Relaxed crystal structures

FeSi7H6 (P-43m), relaxed in r2SCAN:
{"group": "P-43m", "cell": {"a": 5.488}, "sites": [["Fe", "1a", 0, 0, 0], ["Si", "3c", 0, 0.5, 0.5], ["Si", "4e", 0.2485, 0.2485, 0.2485], ["H", "6f", 0.2814, 0, 0]]}

FeSi15H14 (P1), relaxed in r2SCAN:
{"group": "P1", "cell": {"a": 6.821, "b": 6.931, "c": 8.977, "alpha": 74.1, "beta": 80.64, "gamma": 81.62}, "sites": [["Fe", "1a", 0.0074, -0.0079, 0.0061], ["Si", "1a", 0.0718, 0.5461, 0.773], ["Si", "1a", 0.2242, 0.0836, 0.5776], ["Si", "1a", 0.3494, 0.691, 0.3441], ["Si", "1a", 0.4774, 0.195, 0.11], ["Si", "1a", 0.5602, 0.8062, 0.891], ["Si", "1a", 0.6861, 0.3262, 0.6318], ["Si", "1a", 0.79, 0.8868, 0.4486], ["Si", "1a", 0.858, 0.4593, 0.2081], ["Si", "1a", 0.3333, 0.9168, 0.0892], ["Si", "1a", 0.5597, 0.025, 0.6349], ["Si", "1a", 0.6778, 0.5975, 0.4071], ["Si", "1a", 0.7883, 0.1301, 0.2031], ["Si", "1a", 0.88, 0.7015, 0.9652], ["Si", "1a", -0.0085, 0.2388, 0.7469], ["Si", "1a", 0.1103, 0.7994, 0.5364], ["H", "1a", 0.2698, 0.4932, 0.8311], ["H", "1a", 0.5355, 0.3091, 0.9474], ["H", "1a", 0.4887, 0.6214, 0.8754], ["H", "1a", 0.5432, 0.4149, 0.7441], ["H", "1a", 0.067, 0.4245, 0.2443], ["H", "1a", 0.2236, 0.2253, 0.4201], ["H", "1a", 0.2777, 0.5011, 0.3401], ["H", "1a", 0.3406, 0.3372, 0.1845], ["H", "1a", 0.0001, 0.1749, 0.0748], ["H", "1a", 1.083, 0.8374, 0.907], ["H", "1a", 0.0937, 0.8411, 0.1445], ["H", "1a", 0.8471, 0.1112, 0.8968], ["H", "1a", 0.1942, 0.0909, 0.9175], ["H", "1a", 0.8199, 0.9001, 0.0985]]}

FeSi16C15 (Cm), relaxed in r2SCAN:
{"group": "Cm", "cell": {"a": 10.779, "b": 12.436, "c": 5.045, "beta": 90.02}, "sites": [["Fe", "2a", 0, 0, 0.0553], ["C", "2a", 0.5003, 0, -0.0011], ["C", "4b", 0.2555, 0.1278, 0.0001], ["C", "4b", 0.7434, 0.1269, 0.0003], ["C", "4b", 0.0006, 0.253, 0.0008], ["Si", "2a", -0.0001, 0, 0.5911], ["Si", "2a", 0.5, 0, 0.375], ["Si", "4b", 0.2514, 0.1258, 0.3749], ["Si", "4b", 0.748, 0.1252, 0.375], ["Si", "4b", 0.0004, 0.2504, 0.3749], ["C", "2a", 0.1722, 0, 0.4963], ["C", "2a", 0.6665, 0, 0.499], ["C", "4b", 0.4177, 0.1248, 0.4992], ["C", "4b", 0.9131, 0.1289, 0.4971], ["C", "4b", 0.166, 0.249, 0.4993], ["Si", "2a", 0.1813, 0, 0.8789], ["Si", "2a", 0.6657, 0, 0.8756], ["Si", "4b", 0.4195, 0.1242, 0.8745], ["Si", "4b", 0.9081, 0.1352, 0.8794], ["Si", "4b", 0.1647, 0.2481, 0.8751]]}

FeSi16C15 (P3m1), relaxed in r2SCAN:
{"group": "P3m1", "cell": {"a": 6.215, "c": 10.253}, "sites": [["Fe", "1a", 0, 0, -0.001], ["C", "3d", 0.4993, 0.5007, 0.0018], ["Si", "1a", 0, 0, 0.2082], ["Si", "3d", 0.5008, 0.4992, 0.1892], ["C", "3d", 0.8305, 0.1695, 0.2563], ["C", "1b", "1/3", "2/3", 0.2486], ["Si", "3d", 0.8323, 0.1677, 0.4409], ["Si", "1b", "1/3", "2/3", 0.4359], ["C", "1a", 0, 0, 0.5018], ["C", "3d", 0.4986, 0.5014, 0.5], ["Si", "1a", 0, 0, 0.6893], ["Si", "3d", 0.4989, 0.5011, 0.6844], ["C", "3d", 0.8305, 0.1695, 0.7442], ["C", "1b", "1/3", "2/3", 0.7504], ["Si", "3d", 0.8197, 0.1803, 0.9289], ["Si", "1b", "1/3", "2/3", 0.938]]}

FeSi15H14 (P3), relaxed in r2SCAN:
{"group": "P3", "cell": {"a": 7.747, "c": 8.444}, "sites": [["Fe", "1a", 0, 0, 0.3495], ["Si", "3d", 0.4981, 0.4967, 0.3679], ["Si", "1a", 0, 0, 0.6294], ["Si", "3d", 0.498, 0.4982, 0.647], ["Si", "3d", 0.8346, 0.1732, 0.2727], ["Si", "1b", "1/3", "2/3", 0.2803], ["Si", "3d", 0.1671, 0.8376, 0.7331], ["Si", "1c", "2/3", "1/3", 0.735], ["H", "3d", 0.8131, 0.1845, 0.0977], ["H", "1b", "1/3", "2/3", 0.1031], ["H", "3d", 0.1611, 0.8444, 0.9098], ["H", "1c", "2/3", "1/3", 0.9116], ["H", "3d", 0.1674, 0.1534, 0.453], ["H", "3d", 0.8235, 0.8829, 0.2355]]}

FeSi14H12 (P3), relaxed in r2SCAN:
{"group": "P3", "cell": {"a": 7.715, "c": 7.819}, "sites": [["Fe", "1a", 0, 0, 0.5471], ["Si", "3d", 0.4848, 0.4899, 0.3448], ["Si", "3d", 0.4975, 0.5024, 0.6437], ["Si", "3d", 0.8485, 0.1748, 0.2821], ["Si", "1b", "1/3", "2/3", 0.2382], ["Si", "3d", 0.1492, 0.848, 0.7049], ["Si", "1c", "2/3", "1/3", 0.7287], ["H", "3d", 0.9119, 0.1215, 0.1211], ["H", "1b", "1/3", "2/3", 0.0474], ["H", "3d", 0.1408, 0.8618, 0.8957], ["H", "1c", "2/3", "1/3", 0.9214], ["H", "1a", 0, 0, 0.7352], ["H", "3d", -0.0167, 0.1637, 0.4266]]}

RuSi14H12 (P3), no spin, relaxed in r2SCAN:
{"group": "P3", "cell": {"a": 7.783, "c": 7.914}, "sites": [["Ru", "1a", 0, 0, 0.5857], ["Si", "3d", 0.4862, 0.4917, 0.3499], ["Si", "3d", 0.4972, 0.5012, 0.6463], ["Si", "3d", 0.8416, 0.1793, 0.2784], ["Si", "1b", "1/3", "2/3", 0.2463], ["Si", "3d", 0.1563, 0.8435, 0.7232], ["Si", "1c", "2/3", "1/3", 0.7302], ["H", "3d", 0.8988, 0.1261, 0.116], ["H", "1b", "1/3", "2/3", 0.0582], ["H", "3d", 0.1613, 0.8424, 0.9124], ["H", "1c", "2/3", "1/3", 0.9206], ["H", "1a", 0, 0, 0.7843], ["H", "3d", -0.0475, 0.1317, 0.4127]]}

FeSi16H12 (P-1), relaxed in r2SCAN:
{"group": "P-1", "cell": {"a": 10.451, "b": 10.473, "c": 11.083, "alpha": 100.67, "beta": 79.26, "gamma": 119.88}, "sites": [["Fe", "2i", 0.3192, 0.6808, 0.1123], ["Si", "2i", 0.6524, 0.3457, 0.1019], ["Si", "2i", 0.1834, 0.4373, 0.1799], ["Si", "2i", 0.5579, 0.8143, 0.1809], ["Si", "2i", 0.1862, 0.8138, 0.1801], ["Si", "2i", 0.7665, 0.6043, 0.181], ["Si", "2i", 0.3965, 0.2338, 0.175], ["Si", "2i", 0.7691, 0.2346, 0.1737], ["Si", "2i", 0.1307, 0.2593, -0.004], ["Si", "2i", 0.7383, 0.8704, 0.0015], ["Si", "2i", 0.1307, 0.8701, 0.0023], ["Si", "2i", 0.3514, 0.0432, 0.2881], ["Si", "2i", 0.9576, 0.4211, 0.2885], ["Si", "2i", 0.576, 0.6514, 0.2932], ["Si", "2i", 0.5812, 0.0454, 0.2885], ["Si", "2i", 0.9605, 0.6523, 0.2927], ["Si", "2i", 0.3495, 0.4213, 0.2889], ["H", "2i", 0.2837, 0.0615, 0.4167], ["H", "2i", 0.9366, 0.3829, 0.4165], ["H", "2i", 0.6068, 0.7118, 0.4237], ["H", "2i", 0.618, 0.0678, 0.4173], ["H", "2i", 0.9396, 0.7147, 0.4226], ["H", "2i", 0.2822, 0.3864, 0.4176], ["H", "2i", 0.2608, 0.5345, 0.0327], ["H", "2i", 0.3654, 0.7989, 0.2201], ["H", "2i", 0.3976, 0.8057, 0.0298], ["H", "2i", 0.2605, 0.6192, 0.2369], ["H", "2i", 0.1663, 0.6514, 0.0912], ["H", "2i", 0.4498, 0.6493, 0.0917]]}

FeSi6P4 (P1), relaxed in r2SCAN:
{"group": "P1", "cell": {"a": 4.981, "b": 5.683, "c": 7.312, "alpha": 108.08, "beta": 90.01, "gamma": 69.67}, "sites": [["Fe", "1a", 0, 0, 0], ["P", "1a", 0.2515, 0.1579, 0.8197], ["P", "1a", 0.6744, 0.4363, 0.0955], ["P", "1a", 0.2821, 0.1149, 0.2502], ["P", "1a", 0.6264, 0.5002, 0.6389], ["Si", "1a", 0.9371, 0.8121, 0.4556], ["Si", "1a", 0.7589, 0.8336, 0.1692], ["Si", "1a", 0.3094, 0.5642, 0.9082], ["Si", "1a", 0.7305, 0.8819, 0.7605], ["Si", "1a", 0.3903, 0.4857, 0.3598], ["Si", "1a", 0.0673, 0.1665, 0.5416]]}

FeSi15H14 (P1), relaxed in r2SCAN:
{"group": "P1", "cell": {"a": 7.713, "b": 6.755, "c": 8.46, "alpha": 90.97, "beta": 91.68, "gamma": 91.13}, "sites": [["Fe", "1a", 0.0022, 0, 0.3565], ["Si", "1a", 0.5002, 0, 0.3699], ["Si", "1a", 0.247, 0.4898, 0.3632], ["Si", "1a", 0.7397, 0.5047, 0.3682], ["Si", "1a", -0.0025, -0.0007, 0.6412], ["Si", "1a", 0.5001, 0.0006, 0.6492], ["Si", "1a", 0.2496, 0.4971, 0.642], ["Si", "1a", 0.7489, 0.5044, 0.647], ["Si", "1a", -0.0052, 0.6592, 0.2771], ["Si", "1a", 0.4917, 0.6689, 0.2784], ["Si", "1a", 0.2573, 0.1637, 0.2671], ["Si", "1a", 0.746, 0.1702, 0.2787], ["Si", "1a", -0.0008, 0.3333, 0.7316], ["Si", "1a", 0.5008, 0.336, 0.7349], ["Si", "1a", 0.2479, 0.8315, 0.7311], ["Si", "1a", 0.7506, 0.8358, 0.7436], ["H", "1a", 0.0001, 0.6463, 0.1013], ["H", "1a", 0.4885, 0.6674, 0.1017], ["H", "1a", 0.2935, 0.1827, 0.0945], ["H", "1a", 0.7377, 0.1842, 0.103], ["H", "1a", 0.005, 0.3319, 0.9083], ["H", "1a", 0.5066, 0.344, 0.9114], ["H", "1a", 0.2482, 0.8324, 0.9078], ["H", "1a", 0.7559, 0.8393, 0.9203], ["H", "1a", 0.1385, 0.0903, 0.4712], ["H", "1a", 0.8759, -0.0793, 0.4778], ["H", "1a", 0.1268, 0.8287, 0.3734], ["H", "1a", 0.8655, 0.9109, 0.2403], ["H", "1a", 0.0759, 1.0431, 0.1925], ["H", "1a", 0.9424, 0.2142, 0.3672]]}

K6FeSi8 (P-1), relaxed in r2SCAN:
{"group": "P-1", "cell": {"a": 7.559, "b": 7.814, "c": 7.902, "alpha": 88.62, "beta": 86.4, "gamma": 78.45}, "sites": [["K", "2i", 0.1652, 0.613, 0.349], ["K", "2i", 0.2848, 0.3411, 0.921], ["K", "2i", 0.3317, 0.0367, 0.3226], ["Fe", "1a", 0, 0, 0], ["Si", "2i", 0.0607, 0.7303, 0.8004], ["Si", "2i", 0.1801, 0.9917, 0.73], ["Si", "2i", 0.2937, 0.8098, 0.9706], ["Si", "2i", 0.3684, 0.7045, 0.6901]]}

K6FeSi8 (P-1), no spin, relaxed in r2SCAN:
{"group": "P-1", "cell": {"a": 7.59, "b": 7.769, "c": 7.866, "alpha": 86.81, "beta": 86.04, "gamma": 77.05}, "sites": [["K", "2i", 0.1841, 0.5981, 0.3491], ["K", "2i", 0.2882, 0.3453, 0.9155], ["K", "2i", 0.3276, 0.0298, 0.334], ["Fe", "1a", 0, 0, 0], ["Si", "2i", 0.0529, 0.753, 0.8258], ["Si", "2i", 0.1603, 1.0203, 0.7392], ["Si", "2i", 0.2918, 0.831, 0.9816], ["Si", "2i", 0.3546, 0.7306, 0.6973]]}
